Relaxed crystal structures

Lu2Si2O7 (P21/c), relaxed in HSE06:
{"group": "P2_1/c", "cell": {"a": 4.709, "b": 10.656, "c": 5.511, "beta": 96.23}, "sites": [["Lu", "4e", 0.8932, 0.3484, 0.0925], ["Si", "4e", 0.3613, 0.3873, 0.6465], ["O", "2b", 0.5, 0.5, 0.5], ["O", "4e", 0.204, 0.4501, 0.8678], ["O", "4e", 0.1246, 0.3159, 0.4594], ["O", "4e", 0.6212, 0.2967, 0.7566]]}

Lu2AlO3(PO4) (Cm), relaxed in HSE06:
{"group": "Cm", "cell": {"a": 6.803, "b": 8.929, "c": 4.788, "beta": 102.88}, "sites": [["Lu", "4b", 0, 0.3086, 0], ["P", "2a", 0.204, 0, 0.4162], ["Al", "2a", 0.7633, 0, 0.5976], ["O", "2a", 0.0028, 0, 0.5038], ["O", "2a", 0.3702, 0, 0.6946], ["O", "2a", 0.5966, 0, 0.2648], ["O", "4b", 0.2204, 0.1408, 0.2362], ["O", "4b", 0.7525, 0.1635, 0.7975]]}

Lu2SiPO6N (Cm), relaxed in HSE06:
{"group": "Cm", "cell": {"a": 6.966, "b": 8.59, "c": 4.599, "beta": 101.86}, "sites": [["Lu", "4b", 0, 0.2993, 0], ["P", "2a", 0.2068, 0, 0.4231], ["Si", "2a", 0.7798, 0, 0.5822], ["N", "2a", 0.0014, 0, 0.5005], ["O", "2a", 0.3739, 0, 0.706], ["O", "2a", 0.6112, 0, 0.2779], ["O", "4b", 0.2405, 0.1452, 0.2337], ["O", "4b", 0.7511, 0.1547, 0.7802]]}

Lu2Si2O7 (P41212), relaxed in HSE06:
{"group": "P4_12_12", "cell": {"a": 6.572, "c": 11.975}, "sites": [["Lu", "8b", 0.876, 0.3523, 0.1336], ["Si", "8b", 0.9024, 0.1524, 0.6222], ["O", "4a", 0.3168, 0.3168, 0], ["O", "8b", 0.0693, 0.9719, 0.6252], ["O", "8b", 0.0538, 0.3345, 0.5741], ["O", "8b", 0.6954, 0.1381, 0.549]]}

Lu3ScSi4O14 (P2), relaxed in HSE06:
{"group": "P2", "cell": {"a": 6.699, "b": 8.774, "c": 4.717, "beta": 102.25}, "sites": [["Sc", "1a", 0, 0.3105, 0], ["Lu", "1a", 0, 0.6904, 0], ["Lu", "1c", 0.5, 0.8091, 0], ["Lu", "1c", 0.5, 0.1953, 0], ["Si", "2e", 0.218, 0.0022, 0.4066], ["Si", "2e", 0.7227, 0.4936, 0.4134], ["O", "1b", 0, -0.0105, 0.5], ["O", "1d", 0.5, 0.4804, 0.5], ["O", "2e", 0.3864, 0.0043, 0.7104], ["O", "2e", 0.8856, 0.4939, 0.7215], ["O", "2e", 0.223, 0.1559, 0.2134], ["O", "2e", 0.2373, 0.85, 0.2147], ["O", "2e", 0.7336, 0.6491, 0.2279], ["O", "2e", 0.7473, 0.346, 0.2146]]}

Lu2Ti2O7 (C2/m), relaxed in HSE06:
{"group": "C2/m", "cell": {"a": 6.601, "b": 9.259, "c": 5.216, "beta": 100.98}, "sites": [["Lu", "4g", 0, 0.3119, 0], ["Ti", "4i", 0.2476, 0, 0.3985], ["O", "2c", 0, 0, 0.5], ["O", "4i", 0.4261, 0, 0.7226], ["O", "8j", 0.2306, 0.1639, 0.2044]]}
